Relaxed structures from a DFT study of these cases:
- the sublimation Rh2(cod)2Cl2(s) → Rh2(cod)2Cl2(g); molecular crystal, 4 formula units per primitive cell
- the sublimation 1/2 Rh2(cod)2Cl2(s) → RhC8ClH12(g); molecular crystal, 4 formula units per primitive cell
- solid Rh2(cod)2Cl2; molecular crystal, 4 formula units per primitive cell
- gaseous Rh2(cod)2Cl2; 4 formula units per primitive cell
- gaseous RhC8ClH12, the monomer of Rh2(cod)2Cl2; 4 formula units per primitive cell

They can include metastable forms, forms that only their symmetry keeps from distorting, and reference structures, such as a clean host or a free molecule. Many lattices were held, and may come from another functional.

The crystal (RhC8ClH12), relaxed in rev-vdW-DF2 with the lattice free:
{"group": "P2_1/c", "cell": {"a": 7.252, "b": 25.164, "c": 11.345, "beta": 128.8}, "sites": [["C", "4e", 0.0291, 0.1712, 0.1552], ["C", "4e", 0.0625, 0.2196, 0.7958], ["C", "4e", 0.0787, 0.5479, 0.6442], ["C", "4e", 0.0982, 0.0293, 0.3683], ["C", "4e", 0.1622, 0.527, 0.2755], ["C", "4e", 0.1751, 0.1813, 0.3233], ["C", "4e", 0.1775, 0.0691, 0.9562], ["C", "4e", 0.1817, 0.7133, 0.7432], ["C", "4e", 0.1887, 0.2306, 0.3882], ["C", "4e", 0.2088, 0.56, 0.8106], ["C", "4e", 0.2192, 0.5241, 0.911], ["C", "4e", 0.2262, 0.6923, 0.4347], ["C", "4e", 0.2723, 0.0266, 0.7904], ["C", "4e", 0.2822, 0.0695, 0.8752], ["C", "4e", 0.2912, 0.7337, 0.2549], ["C", "4e", 0.3091, 0.6899, 0.3404], ["Cl", "4e", 0.2869, 0.1404, 0.6374], ["Cl", "4e", 0.2921, 0.6342, 0.0748], ["H", "4e", 0.0247, 0.1279, 0.1384], ["H", "4e", 0.0458, 0.2202, 0.6922], ["H", "4e", 0.0808, 0.5047, 0.6291], ["H", "4e", 0.1041, 0.0427, 0.4633], ["H", "4e", 0.1179, 0.1889, 0.1127], ["H", "4e", 0.1641, 0.6898, 0.6548], ["H", "4e", 0.1723, 0.1845, 0.8597], ["H", "4e", 0.1755, 0.5662, 0.6087], ["H", "4e", 0.1785, 0.1104, 0.9896], ["H", "4e", 0.1798, 0.5349, 0.3779], ["H", "4e", 0.1987, 0.0595, 0.3578], ["H", "4e", 0.2389, 0.7335, 0.4723], ["H", "4e", 0.2608, 0.5589, 0.2699], ["H", "4e", 0.2922, 0.0463, 0.0634], ["H", "4e", 0.3021, 0.6904, 0.8494], ["H", "4e", 0.3214, 0.1534, 0.3953], ["H", "4e", 0.3428, 0.2372, 0.5064], ["H", "4e", 0.3465, 0.6688, 0.539], ["H", "4e", 0.351, 0.5895, 0.8602], ["H", "4e", 0.3701, 0.5284, 0.0319], ["H", "4e", 0.4039, 0.0265, 0.7717], ["H", "4e", 0.4169, 0.7352, 0.2312], ["H", "4e", 0.424, 0.0987, 0.9188], ["H", "4e", 0.446, 0.6601, 0.3755], ["Rh", "4e", 0.0187, 0.0856, 0.644], ["Rh", "4e", 0.0335, 0.6772, 0.1079]]}

A free molecule (16 C, 2 Cl, 24 H and 2 Rh atoms), relaxed in rev-vdW-DF2:
44
pbc="F F F"
H 2.978 -1.416 -4.26
H 4.048 -0.702 -3.05
H -1.009 -1.662 -3.127
H 0.567 -2.348 -3.505
H 3.974 -2.905 -2.262
H 2.315 -3.186 -2.776
H -0.07 -3.643 -1.58
H -0.949 -2.285 -0.867
H -2.285 -0.978 0.835
H -3.146 -0.633 2.34
H -2.693 1.715 3.608
H -1.441 2.395 4.641
H -3.526 1.658 1.713
H -3.579 0.853 0.149
H -2.49 3.935 2.71
H -0.765 4.009 3.086
H 2.282 0.897 -3.06
H -0.041 0.446 -2.642
H 3.249 -2.221 -0.114
H 0.952 -2.371 0.564
H -0.473 -0.975 2.381
H 0.141 0.821 3.848
H -1.655 2.026 -0.585
H -0.679 3.795 0.715
Cl 1.311 2.181 -0.646
Cl 2.083 0.016 1.622
C 3.058 -1.166 -3.183
C 0.015 -1.778 -2.74
C 2.979 -2.437 -2.315
C -0.024 -2.549 -1.406
C -2.404 -0.22 1.627
C -1.663 2.106 3.602
C -2.914 1.089 0.995
C -1.551 3.345 2.692
C 2.019 -0.135 -2.798
C 0.647 -0.405 -2.565
C 2.497 -2.122 -0.905
C 1.139 -2.201 -0.504
C -1.058 -0.051 2.297
C -0.7 1.007 3.17
C -1.761 1.951 0.504
C -1.173 2.989 1.271
Rh 1.671 -0.18 -0.725
Rh 0.124 1.334 1.247

A free molecule (16 C, 2 Cl, 24 H and 2 Rh atoms), relaxed in rev-vdW-DF2:
44
pbc="F F F"
H 0.213 2.586 -3.265
H -1.332 2.031 -2.631
H 3.473 0.528 -3.72
H 2.287 1.494 -4.604
H -0.743 2.359 -0.384
H 0.142 3.694 -1.131
H 2.166 3.133 -2.849
H 3.843 2.616 -2.727
H -0.219 -3.381 3.834
H -1.366 -2.303 4.636
H -2.664 -0.437 3.179
H -2.29 1.145 2.504
H -2.935 -2.458 2.822
H -2.2 -4.056 2.785
H -3.686 -0.587 1.007
H -2.448 0.439 0.272
H -0.57 -0.211 -2.575
H 1.544 -0.858 -3.512
H 1.4 2.068 0.61
H 3.476 1.756 -0.551
H 0.911 -1.295 3.598
H 0.033 0.682 2.556
H -1.31 -3.656 0.627
H -1.843 -1.68 -0.625
Cl 0.882 -2.308 -1.069
Cl 2.359 -0.533 1.182
C -0.245 1.989 -2.461
C 2.545 1.109 -3.597
C 0.082 2.589 -1.08
C 2.805 2.267 -2.613
C -0.91 -2.542 3.654
C -2.1 0.067 2.379
C -1.985 -2.986 2.642
C -2.597 -0.384 0.992
C 0.224 0.544 -2.56
C 1.476 0.158 -3.102
C 1.347 2.012 -0.484
C 2.575 1.836 -1.171
C -0.087 -1.376 3.151
C -0.612 -0.205 2.546
C -1.53 -2.752 1.208
C -1.838 -1.582 0.467
Rh 1.552 -0.012 -1.008
Rh 0.173 -1.501 1.068

A free molecule (8 C, 1 Cl, 12 H and 1 Rh atoms), relaxed in rev-vdW-DF2:
22
pbc="F F F"
H -1.598 0.732 -2.071
H -0.593 2.158 -1.798
H -1.784 -1.979 0.992
H -1.295 -1.43 -0.606
H 1.067 0.667 -2.484
H 0.264 -0.756 -1.825
H 0.699 -2.561 0.128
H 0.413 -2.13 1.817
H -1.777 2.135 0.265
H -1.97 0.26 1.774
H 2.345 0.893 -0.508
H 2.259 -0.711 1.278
Cl 2.322 1.987 2.324
C -0.782 1.134 -1.441
C -1.082 -1.313 0.468
C 0.504 0.299 -1.613
C 0.366 -1.735 0.789
C -1.212 1.227 0.011
C -1.333 0.127 0.89
C 1.387 0.377 -0.373
C 1.333 -0.578 0.704
Rh 0.469 1.198 1.279
